Relaxed point defects in CuCdGaS3 (Cm)

Each is one defect in a periodic cell, named by the atoms that it adds and removes. Nearby atoms may have rearranged, and its site needn't be the most stable one. Unless it was free, the lattice is the bulk crystal's, which may come from another functional.

Sn in place of one Cd atom (Cd7Cu8Ga8S24Sn, charge +2), loosely relaxed in r2SCAN:
48
Lattice="2.3678 7.6942 -5.0173 2.3678 -7.6942 -5.0173 -10.4908 0 -4.9899" pbc="T T T"
S -2.923 -1.896 -12.021
S -2.925 1.888 -12.023
Ga -5.287 -1.893 -11.889
Ga -5.289 1.885 -11.887
S -5.894 -3.807 -10.666
S -5.898 -0.005 -10.658
S -5.895 3.799 -10.665
Cu -1.69 -1.916 -10.063
Cu -1.696 1.91 -10.064
S -8.556 -5.77 -8.909
S -2.109 -3.845 -8.91
S -8.576 -1.907 -8.859
S -2.149 -0.003 -8.904
S -8.576 1.899 -8.861
S -2.108 3.837 -8.909
S -8.554 5.765 -8.91
Cd -4.56 -3.777 -8.482
Cd 1.82 -1.923 -8.458
Cd 1.816 1.92 -8.461
Cd -4.561 3.768 -8.481
Cd -4.61 -0.003 -8.421
S 1.114 -3.833 -6.956
S 1.112 -0.002 -6.973
S 1.113 3.829 -6.956
Ga -1.15 -3.827 -6.866
Ga -7.578 -2.013 -6.869
S -5.319 -1.938 -6.934
Ga -1.154 -0.003 -6.878
S -5.32 1.931 -6.933
Ga -7.578 2.003 -6.872
Ga -1.15 3.819 -6.864
S -1.837 -5.764 -5.678
S -1.847 -1.912 -5.669
S -1.849 1.904 -5.667
S -1.834 5.757 -5.677
S -8.225 -0.004 -5.594
Cu 2.365 -3.82 -5.026
Cu -4.055 -1.907 -5.006
Cu -10.456 -0.001 -5.043
Cu 2.36 -0.005 -5.045
Cu -4.056 1.898 -5.007
Cu 2.364 3.814 -5.025
S -4.553 -0.004 -3.848
Cd -0.565 -1.955 -3.443
Sn -6.988 -0.004 -3.403
Cd -0.564 1.952 -3.445
S -1.257 0 -1.969
Ga -3.503 -0.002 -1.762

Sn in place of one Cd atom (Cd15Cu16Ga16S48Sn), relaxed in r2SCAN:
96
Lattice="4.7356 7.6942 -10.0347 -4.7356 7.6942 10.0347 10.4908 7.6942 4.9899" pbc="T T T"
S 7.538 9.621 -6.903
Ga 5.262 9.622 -6.846
S 4.591 7.696 -5.666
S 4.609 11.545 -5.664
S 11.016 13.466 -5.711
Cu 15.154 15.391 -5.008
S 1.926 5.773 -3.881
S 1.925 9.615 -3.882
S 8.362 11.542 -3.888
Cd 12.312 13.482 -3.489
Cd 5.882 7.694 -3.43
Cd 5.891 11.563 -3.425
S 5.177 5.758 -1.962
S 5.174 9.631 -1.963
S 11.61 11.56 -2.003
S 11.611 15.388 -1.978
Ga 2.908 5.759 -1.86
Ga 2.904 9.629 -1.861
Ga 9.347 11.535 -1.871
Ga 2.863 13.47 -1.949
S 5.142 13.485 -1.945
Ga 9.344 15.383 -1.88
S 2.228 3.827 -0.683
S 2.268 7.694 -0.665
S 8.667 9.616 -0.669
S 2.227 11.562 -0.684
S 8.676 13.456 -0.686
S 8.677 17.313 -0.687
Cu 12.873 11.585 -0.077
Cu 12.87 19.192 -0.077
Cu 0.005 3.852 0
Cu 0.065 7.696 0.048
Cu 6.43 9.623 -0.017
Cu 0.004 11.54 0
Cu 6.433 13.447 -0.017
Cu 12.854 15.389 -0.025
S -0.423 5.77 1.147
S 5.96 7.695 1.1
S -0.422 9.62 1.146
S 5.971 11.536 1.127
S 6.275 15.387 1.144
S -0.431 1.935 1.153
S -0.432 13.457 1.152
Sn 3.572 15.393 1.422
Cd 3.488 3.823 1.57
Cd 3.501 7.695 1.585
Cd 9.963 9.602 1.57
Cd 3.488 11.569 1.569
Cd 9.941 13.466 1.562
Cd 9.94 17.309 1.562
S 9.185 7.693 3.04
S 9.236 11.535 3.045
S 9.235 19.239 3.045
S 2.807 5.759 3.057
Ga 6.929 7.695 3.118
S 2.808 9.632 3.056
Ga 6.97 11.536 3.141
S 2.803 13.469 3.125
S 9.342 15.387 3.099
Ga 6.969 19.236 3.141
Ga 0.542 5.769 3.169
Ga 0.543 9.618 3.169
Ga 0.526 13.467 3.186
Ga 7.089 15.382 3.21
S 6.28 9.615 4.325
S 6.326 17.308 4.349
S -0.131 7.694 4.357
S -0.125 11.54 4.369
S 6.325 13.462 4.351
Cu 4.058 5.769 5.004
Cu 4.058 9.621 5.004
Cu 4.102 13.474 5.035
Cu 4.104 17.305 5.041
S -2.816 5.733 6.054
S 3.62 7.694 6.136
S -2.814 9.658 6.056
S 3.626 11.542 6.145
S 3.623 15.388 6.158
Cd 7.578 9.6 6.546
Cd 1.149 7.695 6.593
Cd 1.154 11.519 6.609
Cd 7.595 13.456 6.584
Cd 7.596 17.317 6.583
S 6.874 11.52 8.032
S 6.866 15.387 8.042
Ga -1.87 9.612 8.088
S 0.408 9.599 8.091
Ga 4.611 11.538 8.162
Ga 4.6 15.384 8.179
S -2.751 7.694 9.048
S 3.931 13.459 9.365
Cu 1.699 9.634 10.02
Cu 1.695 13.46 10.02
Cu 8.119 15.391 9.981
S 1.235 11.544 11.161
Cd 5.225 13.477 11.603

Sn in place of one Cd atom (Cd15Cu16Ga16S48Sn, charge +1, atomic moments summing to 0.8 μB), relaxed in r2SCAN:
96
Lattice="4.7356 7.6942 -10.0347 -4.7356 7.6942 10.0347 10.4908 7.6942 4.9899" pbc="T T T"
Ga 5.225 9.612 -6.862
S 7.537 9.633 -6.943
S 4.596 7.693 -5.661
S 4.603 11.536 -5.679
S 11.026 13.463 -5.708
S 1.931 5.769 -3.883
S 1.93 9.618 -3.882
S 8.36 11.546 -3.9
Cd 12.3 13.471 -3.473
Cd 5.88 7.693 -3.416
Cd 5.888 11.542 -3.435
S 5.175 5.761 -1.953
S 5.176 9.626 -1.953
S 11.606 11.55 -1.98
S 5.168 13.476 -1.954
S 11.611 15.388 -1.973
Ga 2.909 5.779 -1.863
Ga 2.911 9.607 -1.863
Ga 9.342 11.535 -1.876
Ga 2.902 13.425 -1.903
Ga 9.345 15.386 -1.881
S 2.226 3.849 -0.675
S 2.245 7.694 -0.662
S 8.661 9.619 -0.686
S 2.226 11.538 -0.676
S 8.667 13.463 -0.687
S 8.667 17.311 -0.688
Cu 0.001 3.85 -0.003
Cu 0.028 7.696 0.012
Cu 6.435 9.62 -0.013
Cu 0.001 11.54 -0.003
Cu 12.863 11.55 -0.041
Cu 6.441 13.471 -0.017
Cu 12.855 15.388 -0.025
Cu 6.441 17.309 -0.018
S -0.439 1.927 1.137
S -0.434 5.771 1.135
S 5.991 7.694 1.119
S -0.434 9.619 1.135
S 5.992 11.547 1.123
S -0.438 13.462 1.137
S 6.112 15.39 1.145
Cd 3.518 3.884 1.547
Cd 3.519 11.505 1.546
Sn 3.519 15.388 1.545
Cd 3.522 7.694 1.576
Cd 9.94 9.615 1.551
Cd 9.948 13.455 1.551
Cd 9.947 17.322 1.552
S 9.23 7.694 3.039
S 9.24 11.538 3.043
S 9.238 19.238 3.043
S 2.808 5.765 3.063
Ga 6.967 7.692 3.139
S 2.809 9.623 3.062
Ga 6.978 11.531 3.143
S 2.802 13.449 3.092
S 9.284 15.388 3.054
Ga 6.976 19.24 3.144
Ga 0.539 5.772 3.155
Ga 0.541 9.613 3.155
Ga 0.489 13.467 3.174
Ga 7.039 15.385 3.22
S -0.135 7.694 4.345
S 6.29 9.617 4.327
S 6.306 13.463 4.343
S 6.306 17.309 4.343
S -0.133 11.543 4.356
Cu 4.068 5.775 5.002
Cu 10.481 7.695 4.991
Cu 4.067 9.616 5.002
Cu 4.076 13.469 5.01
Cu 4.075 17.312 5.011
S -2.813 5.764 6.122
S 3.625 7.695 6.136
S -2.812 9.625 6.122
S 3.623 11.539 6.133
S 3.617 15.389 6.148
Cd 1.15 7.694 6.576
Cd 7.563 9.613 6.561
Cd 1.152 11.541 6.598
Cd 7.587 13.46 6.59
Cd 7.587 17.316 6.59
S 0.432 9.607 8.08
Ga -1.833 9.656 8.133
S 6.869 11.532 8.055
S 6.864 15.388 8.056
Ga 4.604 11.544 8.157
Ga 4.601 15.386 8.171
S -2.597 7.694 9.241
S 3.923 13.46 9.349
Cu 8.126 11.532 9.994
Cu 1.698 13.464 10.021
Cu 8.126 15.389 9.992
S 1.255 11.537 11.158
Cd 5.203 13.467 11.586

Sn in place of one Cd atom (Cd7Cu8Ga8S24Sn, charge +2), relaxed in HSE06:
48
Lattice="2.3678 7.6942 -5.0173 2.3678 -7.6942 -5.0173 -10.4908 0 -4.9899" pbc="T T T"
S -2.939 -1.898 -12.065
S -2.939 1.891 -12.065
Ga -5.306 -1.89 -11.908
Ga -5.307 1.881 -11.909
S -5.866 -3.791 -10.665
S -5.866 -0.004 -10.668
S -5.866 3.782 -10.665
Cu -1.681 -1.905 -10.067
Cu -1.682 1.898 -10.066
S -8.576 -5.763 -8.908
S -2.108 -3.84 -8.895
S -2.16 -0.004 -8.88
S -2.108 3.834 -8.895
S -8.575 5.758 -8.908
S -8.593 -1.893 -8.821
S -8.594 1.886 -8.821
Cd -4.544 -3.762 -8.486
Cd 1.814 -1.922 -8.455
Cd 1.813 1.918 -8.455
Cd -4.544 3.755 -8.485
Cd -4.608 -0.003 -8.414
S 1.11 -3.829 -6.972
S -5.323 -1.94 -6.953
S 1.111 -0.002 -6.987
S -5.323 1.933 -6.952
S 1.11 3.824 -6.971
Ga -1.144 -3.817 -6.866
Ga -7.566 -2.035 -6.869
Ga -1.145 -0.004 -6.875
Ga -7.566 2.026 -6.868
Ga -1.144 3.81 -6.867
S -1.813 -5.755 -5.675
S -1.831 -1.906 -5.666
S -1.83 1.899 -5.667
S -1.813 5.748 -5.675
S -8.197 -0.004 -5.57
Cu 2.367 -3.799 -5.025
Cu -4.058 -1.904 -5.011
Cu 2.372 -0.003 -5.043
Cu -4.057 1.898 -5.011
Cu 2.366 3.793 -5.024
S -4.604 -0.003 -3.807
Cd -0.576 -1.959 -3.441
Sn -7.004 -0.003 -3.399
Cd -0.576 1.954 -3.441
S -1.276 -0.002 -2
Ga -3.508 -0.004 -1.735
Cu 0.014 -0.002 -0.057

Sn in place of one Cd atom (Cd7Cu8Ga8S24Sn, charge +1, atomic moments summing to 0.8 μB), relaxed in HSE06:
48
Lattice="2.3678 7.6942 -5.0173 2.3678 -7.6942 -5.0173 -10.4908 0 -4.9899" pbc="T T T"
S -2.963 -1.944 -11.963
S -2.964 1.939 -11.961
Ga -5.27 -1.916 -11.862
Ga -5.271 1.909 -11.861
S -5.873 -3.845 -10.673
S -5.876 -0.004 -10.655
S -5.874 3.838 -10.673
Cu -1.678 -1.918 -10.026
Cu -1.678 1.912 -10.025
S -8.576 -5.774 -8.859
S -2.143 -3.853 -8.874
S -8.587 -1.937 -8.888
S -2.156 -0.003 -8.863
S -8.587 1.93 -8.887
S -2.142 3.847 -8.873
S -8.576 5.767 -8.859
Cd -4.594 -3.818 -8.459
Cd -4.594 3.811 -8.46
Cd 1.814 -1.929 -8.448
Cd -4.611 -0.003 -8.421
Cd 1.813 1.925 -8.45
S 1.105 -3.858 -6.994
S -5.333 -1.935 -6.967
S 1.107 -0.002 -6.993
S -5.332 1.929 -6.966
S 1.105 3.852 -6.994
Ga -1.147 -3.843 -6.867
Ga -7.59 -1.973 -6.905
Ga -1.147 -0.004 -6.866
Ga -7.59 1.965 -6.904
Ga -1.147 3.836 -6.866
S -8.298 -0.004 -5.771
S -1.81 -5.769 -5.668
S -1.818 -1.924 -5.678
S -1.818 1.917 -5.678
S -1.809 5.762 -5.667
Cu 2.371 -3.861 -5.052
Cu 2.37 3.853 -5.051
Cu -4.054 -1.923 -5.023
Cu -10.476 -0.003 -4.998
Cu 2.364 -0.003 -5.041
Cu -4.054 1.915 -5.021
S -4.432 -0.004 -3.827
Cd -0.557 -1.928 -3.452
Cd -0.557 1.923 -3.453
Sn -6.985 -0.002 -3.437
S -1.238 -0.003 -1.964
Ga -3.475 -0.004 -1.77

Sn in place of one Cd atom (Cd7Cu8Ga8S24Sn), loosely relaxed in HSE06:
48
Lattice="2.3678 7.6942 -5.0173 2.3678 -7.6942 -5.0173 -10.4908 0 -4.9899" pbc="T T T"
Cu -5.735 0.002 -14.931
S -2.971 -1.954 -11.871
S -2.975 1.964 -11.857
Ga -5.231 -1.941 -11.797
Ga -5.233 1.941 -11.795
S -5.864 -3.898 -10.659
S -5.869 3.896 -10.658
S -5.871 -0.001 -10.625
Cu -1.663 -1.938 -9.963
Cu -1.657 1.929 -9.959
S -8.581 -1.98 -8.943
S -8.581 1.977 -8.941
S -8.563 -5.77 -8.792
S -2.164 -3.866 -8.833
S -2.15 -0.004 -8.839
S -2.163 3.858 -8.829
S -8.563 5.772 -8.792
Cd -4.626 -3.872 -8.41
Cd 1.824 -1.933 -8.421
Cd -4.605 0.001 -8.406
Cd 1.824 1.929 -8.427
Cd -4.626 3.872 -8.413
S 1.107 -3.882 -6.998
S -5.339 -1.929 -6.962
S 1.111 -0.001 -6.971
S -5.336 1.93 -6.96
S 1.108 3.874 -6.996
Ga -7.606 -1.927 -6.94
Ga -7.603 1.923 -6.94
Ga -1.144 -3.863 -6.844
Ga -1.147 -0.003 -6.846
Ga -1.143 3.857 -6.84
S -8.398 -0.002 -5.945
S -1.791 -1.935 -5.659
S -1.792 1.926 -5.658
S -1.804 -5.781 -5.643
S -1.805 5.772 -5.637
Cu 2.386 -3.911 -5.075
Cu 2.383 3.91 -5.068
Cu -4.056 -1.952 -5.021
Cu 2.366 -0.001 -5.019
Cu -4.056 1.937 -5.014
S -4.302 -0.009 -3.842
Sn -6.979 0.017 -3.485
Cd -0.535 -1.885 -3.425
Cd -0.535 1.874 -3.424
S -1.213 -0.004 -1.883
Ga -3.455 -0.007 -1.795
